Relaxed surfaces of Y2AlCr2F15 (Pba2)

Miller indices refer to the conventional cell with roughly a = 12.7 Å, b = 12.7 Å, c = 7.8 Å. A slab's termination, or an adsorbate's site, needn't be the most stable one. Unless it was free, the lattice is the bulk crystal's, which may come from another functional.

A (001) slab with CO added as an adsorbate (4 Al, 1 C, 8 Cr, 60 F, 1 O and 8 Y atoms), relaxed in r2SCAN with the first 45 atoms held:
82
Lattice="12.5812 0 0 0 12.7214 0 0 0 23.1626" pbc="T T F"
F 6.291 0 6.498
F 1.259 3.164 6.511
F 7.666 3.296 6.501
F 4.915 9.425 6.501
F 11.322 9.557 6.511
F 11.793 1.962 7.863
F 5.551 4.416 7.859
F 7.03 8.305 7.859
F 0.789 10.759 7.863
F 1.673 0.996 8.127
F 1.845 6.338 8.141
F 10.736 6.383 8.141
F 10.908 11.725 8.127
Cr 0.926 2.766 8.216
Cr 7.282 3.599 8.207
F 8.036 5.391 8.164
F 4.545 7.331 8.164
Cr 5.299 9.123 8.207
Cr 11.655 9.955 8.216
Cr 6.291 0 8.262
F 4.384 0.117 8.31
F 8.197 12.604 8.31
F 0.003 4.478 8.438
F 12.579 8.244 8.438
Y 10.014 0.942 8.459
F 6.415 1.915 8.456
Y 3.767 5.365 8.476
Cr 0 6.361 8.515
Y 8.814 7.356 8.476
F 6.166 10.806 8.456
Y 2.567 11.779 8.459
F 8.958 2.802 8.718
F 2.599 3.576 8.713
F 9.982 9.146 8.713
F 3.623 9.919 8.718
F 0.651 2.41 10.182
F 6.942 3.951 10.182
F 5.639 8.771 10.182
F 11.93 10.311 10.182
F 6.291 0 10.329
F 0 6.361 10.329
F 10.1 0.8 10.535
F 3.81 5.561 10.535
F 8.772 7.16 10.535
F 2.481 11.922 10.535
F 8.999 2.557 12.023
F 2.718 3.756 12.012
F 9.864 8.966 12.011
F 3.583 10.165 12.024
F 8.198 0.066 12.105
F 4.384 12.655 12.106
Cr 6.291 0 12.174
Y 0.9 2.58 12.225
Y 7.237 3.825 12.201
F 1.934 6.208 12.167
F 10.647 6.514 12.167
Y 5.344 8.897 12.201
Y 11.68 10.142 12.225
F 12.463 4.442 12.323
F 0.118 8.28 12.324
Al 9.82 0.945 12.406
F 6.241 1.897 12.367
F 5.24 4.626 12.407
Al 3.533 5.367 12.433
Cr 0 6.361 12.372
Al 9.049 7.355 12.432
F 7.342 8.096 12.406
F 6.34 10.825 12.367
Al 2.761 11.778 12.406
F 1.954 0.714 12.524
F 11.496 1.696 12.486
F 8.233 5.686 12.538
F 4.348 7.036 12.538
F 1.085 11.027 12.486
F 10.627 12.008 12.525
F 9.462 1.09 14.056
F 3.361 5.13 14.087
F 0 6.361 14.136
F 9.22 7.593 14.087
F 3.118 11.634 14.056
C 6.288 0.003 14.323
O 6.286 0.009 15.442

A (001) slab with CO added as an adsorbate (4 Al, 1 C, 8 Cr, 60 F, 1 O and 8 Y atoms), relaxed in r2SCAN with the first 45 atoms held:
82
Lattice="12.5812 0 0 0 12.7214 0 0 0 23.1626" pbc="T T F"
F 0 6.361 6.527
F 9.531 1.133 6.609
F 3.372 5.149 6.579
F 9.209 7.572 6.579
F 3.05 11.588 6.609
F 1.96 0.711 8.148
F 8.221 5.674 8.136
F 4.36 7.047 8.136
F 10.621 12.01 8.148
F 11.515 1.698 8.211
F 6.255 1.857 8.175
Al 3.535 5.376 8.233
Al 9.046 7.345 8.233
F 6.326 10.865 8.175
F 1.067 11.023 8.211
Al 9.837 0.955 8.256
F 12.472 4.442 8.341
F 5.24 4.623 8.263
Cr 0 6.361 8.289
F 7.342 8.099 8.263
F 0.11 8.279 8.341
Al 2.745 11.767 8.256
Y 0.914 2.582 8.436
Y 7.229 3.811 8.449
Y 5.352 8.91 8.449
Y 11.667 10.139 8.436
Cr 6.291 0 8.528
F 8.188 0.068 8.513
F 1.937 6.215 8.497
F 10.645 6.506 8.497
F 4.394 12.653 8.513
F 8.988 2.55 8.663
F 2.726 3.762 8.651
F 9.855 8.959 8.651
F 3.593 10.172 8.663
F 10.1 0.8 10.128
F 3.81 5.561 10.128
F 8.772 7.16 10.128
F 2.481 11.922 10.128
F 6.291 0 10.334
F 0 6.361 10.334
F 0.651 2.41 10.48
F 6.942 3.951 10.48
F 5.639 8.771 10.48
F 11.93 10.311 10.48
F 8.966 2.797 11.955
F 2.613 3.562 11.976
F 9.971 9.16 11.98
F 3.618 9.926 11.956
Y 10.018 0.932 12.2
F 6.426 1.912 12.209
F 0.008 4.466 12.163
Y 3.784 5.358 12.171
Cr 0.001 6.36 12.192
Y 8.799 7.363 12.171
F 12.574 8.255 12.164
F 6.16 10.808 12.209
Y 2.566 11.791 12.2
Cr 6.293 -0.001 12.399
F 4.386 0.123 12.357
Cr 0.92 2.779 12.441
F 1.888 6.362 12.395
F 10.695 6.357 12.395
Cr 11.664 9.943 12.442
F 8.199 12.598 12.353
Cr 7.29 3.598 12.459
F 8.021 5.398 12.514
F 4.561 7.324 12.515
Cr 5.294 9.124 12.459
F 1.67 1.007 12.57
F 10.915 11.716 12.571
F 11.789 1.969 12.797
F 5.56 4.402 12.815
F 7.023 8.319 12.814
F 0.795 10.754 12.796
F 1.205 3.248 14.146
F 11.38 9.477 14.148
F 6.295 0 14.164
F 7.676 3.295 14.167
F 4.908 9.426 14.167
C 12.577 6.36 14.343
O 12.57 6.359 15.461

A (001) slab with CO added as an adsorbate (4 Al, 1 C, 8 Cr, 60 F, 1 O and 8 Y atoms), relaxed in r2SCAN with the first 45 atoms held:
82
Lattice="12.5812 0 0 0 12.7214 0 0 0 23.1626" pbc="T T F"
F 6.291 0 6.498
F 1.259 3.164 6.511
F 7.666 3.296 6.501
F 4.915 9.425 6.501
F 11.322 9.557 6.511
F 11.793 1.962 7.863
F 5.551 4.416 7.859
F 7.03 8.305 7.859
F 0.789 10.759 7.863
F 1.673 0.996 8.127
F 1.845 6.338 8.141
F 10.736 6.383 8.141
F 10.908 11.725 8.127
Cr 0.926 2.766 8.216
Cr 7.282 3.599 8.207
F 8.036 5.391 8.164
F 4.545 7.331 8.164
Cr 5.299 9.123 8.207
Cr 11.655 9.955 8.216
Cr 6.291 0 8.262
F 4.384 0.117 8.31
F 8.197 12.604 8.31
F 0.003 4.478 8.438
F 12.579 8.244 8.438
Y 10.014 0.942 8.459
F 6.415 1.915 8.456
Y 3.767 5.365 8.476
Cr 0 6.361 8.515
Y 8.814 7.356 8.476
F 6.166 10.806 8.456
Y 2.567 11.779 8.459
F 8.958 2.802 8.718
F 2.599 3.576 8.713
F 9.982 9.146 8.713
F 3.623 9.919 8.718
F 0.651 2.41 10.182
F 6.942 3.951 10.182
F 5.639 8.771 10.182
F 11.93 10.311 10.182
F 6.291 0 10.329
F 0 6.361 10.329
F 10.1 0.8 10.535
F 3.81 5.561 10.535
F 8.772 7.16 10.535
F 2.481 11.922 10.535
F 8.983 2.536 12.012
F 2.739 3.751 11.991
F 9.855 8.944 12.016
F 3.594 10.161 11.984
F 8.188 0.053 12.146
Cr 6.292 12.708 12.134
Y 7.227 3.798 12.211
F 12.424 4.422 12.17
F 1.922 6.191 12.162
F 10.631 6.483 12.166
Y 5.344 8.898 12.212
Y 11.672 10.121 12.226
F 4.396 12.641 12.156
Y 0.914 2.575 12.257
Al 9.839 0.939 12.41
F 5.235 4.615 12.411
Al 3.527 5.357 12.419
Cr 12.563 6.315 12.357
Al 9.038 7.335 12.43
F 7.337 8.091 12.401
F 0.08 8.241 12.413
F 1.073 10.993 12.448
Al 2.744 11.756 12.405
F 1.958 0.687 12.523
F 11.509 1.678 12.467
F 6.255 1.844 12.493
F 8.209 5.667 12.524
F 4.343 7.034 12.538
F 6.325 10.85 12.485
F 10.619 11.988 12.51
F 9.524 1.105 14.058
F 3.34 5.127 14.08
F 0.004 6.169 14.123
F 9.206 7.555 14.086
F 3.057 11.555 14.051
C 1.192 3.493 14.823
O 1.253 3.851 15.881

A (001) slab with CO added as an adsorbate (4 Al, 1 C, 8 Cr, 60 F, 1 O and 8 Y atoms), relaxed in r2SCAN with the first 45 atoms held:
82
Lattice="12.5812 0 0 0 12.7214 0 0 0 23.1626" pbc="T T F"
F 0 6.361 6.527
F 9.531 1.133 6.609
F 3.372 5.149 6.579
F 9.209 7.572 6.579
F 3.05 11.588 6.609
F 1.96 0.711 8.148
F 8.221 5.674 8.136
F 4.36 7.047 8.136
F 10.621 12.01 8.148
F 11.515 1.698 8.211
F 6.255 1.857 8.175
Al 3.535 5.376 8.233
Al 9.046 7.345 8.233
F 6.326 10.865 8.175
F 1.067 11.023 8.211
Al 9.837 0.955 8.256
F 12.472 4.442 8.341
F 5.24 4.623 8.263
Cr 0 6.361 8.289
F 7.342 8.099 8.263
F 0.11 8.279 8.341
Al 2.745 11.767 8.256
Y 0.914 2.582 8.436
Y 7.229 3.811 8.449
Y 5.352 8.91 8.449
Y 11.667 10.139 8.436
Cr 6.291 0 8.528
F 8.188 0.068 8.513
F 1.937 6.215 8.497
F 10.645 6.506 8.497
F 4.394 12.653 8.513
F 8.988 2.55 8.663
F 2.726 3.762 8.651
F 9.855 8.959 8.651
F 3.593 10.172 8.663
F 10.1 0.8 10.128
F 3.81 5.561 10.128
F 8.772 7.16 10.128
F 2.481 11.922 10.128
F 6.291 0 10.334
F 0 6.361 10.334
F 0.651 2.41 10.48
F 6.942 3.951 10.48
F 5.639 8.771 10.48
F 11.93 10.311 10.48
F 8.934 2.8 11.946
F 9.965 9.146 11.931
F 3.601 9.899 11.949
F 2.578 3.576 11.992
Cr 12.568 6.361 12.148
F 4.346 0.204 12.151
Y 9.975 0.931 12.202
F 6.378 1.939 12.203
F 12.566 4.479 12.231
Y 3.749 5.365 12.183
Y 8.802 7.361 12.184
F 12.565 8.243 12.23
F 6.106 10.832 12.207
Y 2.56 11.782 12.233
Cr 6.218 0.031 12.378
Cr 5.281 9.124 12.446
Cr 11.636 9.955 12.44
Cr 0.895 2.757 12.455
Cr 7.266 3.609 12.457
F 8.025 5.397 12.508
F 1.832 6.343 12.529
F 10.722 6.385 12.521
F 4.545 7.327 12.497
F 10.862 11.713 12.526
F 8.134 12.646 12.479
F 1.634 0.993 12.558
F 11.751 1.959 12.783
F 5.54 4.434 12.806
F 7.024 8.332 12.794
F 0.755 10.765 12.795
F 6.034 0.009 14.142
F 11.288 9.553 14.143
F 1.196 3.14 14.17
F 7.64 3.298 14.165
F 4.911 9.41 14.169
C 3.432 11.603 14.806
O 3.729 11.577 15.885

A (001) slab (4 Al, 8 Cr, 60 F and 8 Y atoms), relaxed in r2SCAN with the first 45 atoms held:
80
Lattice="12.5812 0 0 0 12.7214 0 0 0 23.1626" pbc="T T F"
F 6.291 0 6.498
F 1.259 3.164 6.511
F 7.666 3.296 6.501
F 4.915 9.425 6.501
F 11.322 9.557 6.511
F 11.793 1.962 7.863
F 5.551 4.416 7.859
F 7.03 8.305 7.859
F 0.789 10.759 7.863
F 1.673 0.996 8.127
F 1.845 6.338 8.141
F 10.736 6.383 8.141
F 10.908 11.725 8.127
Cr 0.926 2.766 8.216
Cr 7.282 3.599 8.207
F 8.036 5.391 8.164
F 4.545 7.331 8.164
Cr 5.299 9.123 8.207
Cr 11.655 9.955 8.216
Cr 6.291 0 8.262
F 4.384 0.117 8.31
F 8.197 12.604 8.31
F 0.003 4.478 8.438
F 12.579 8.244 8.438
Y 10.014 0.942 8.459
F 6.415 1.915 8.456
Y 3.767 5.365 8.476
Cr 0 6.361 8.515
Y 8.814 7.356 8.476
F 6.166 10.806 8.456
Y 2.567 11.779 8.459
F 8.958 2.802 8.718
F 2.599 3.576 8.713
F 9.982 9.146 8.713
F 3.623 9.919 8.718
F 0.651 2.41 10.182
F 6.942 3.951 10.182
F 5.639 8.771 10.182
F 11.93 10.311 10.182
F 6.291 0 10.329
F 0 6.361 10.329
F 10.1 0.8 10.535
F 3.81 5.561 10.535
F 8.772 7.16 10.535
F 2.481 11.922 10.535
F 8.989 2.55 11.995
F 2.725 3.761 12.01
F 9.857 8.961 12.009
F 3.592 10.173 11.995
Cr 6.291 0 12.135
F 8.188 0.066 12.153
Y 0.911 2.583 12.228
Y 7.233 3.814 12.214
F 1.937 6.213 12.164
F 10.644 6.509 12.164
Y 5.349 8.908 12.214
Y 11.67 10.14 12.228
F 4.393 12.656 12.153
F 12.469 4.443 12.319
F 0.112 8.279 12.32
Al 9.836 0.954 12.408
F 5.239 4.618 12.395
Al 3.535 5.372 12.43
Cr 0 6.361 12.371
Al 9.046 7.35 12.429
F 7.342 8.105 12.395
Al 2.745 11.768 12.408
F 1.957 0.71 12.516
F 11.512 1.7 12.453
F 6.258 1.858 12.486
F 8.22 5.679 12.526
F 4.36 7.044 12.526
F 6.323 10.864 12.486
F 1.069 11.023 12.453
F 10.624 12.012 12.517
F 9.529 1.139 14.054
F 3.372 5.145 14.084
F 0 6.361 14.133
F 9.209 7.578 14.083
F 3.051 11.584 14.054
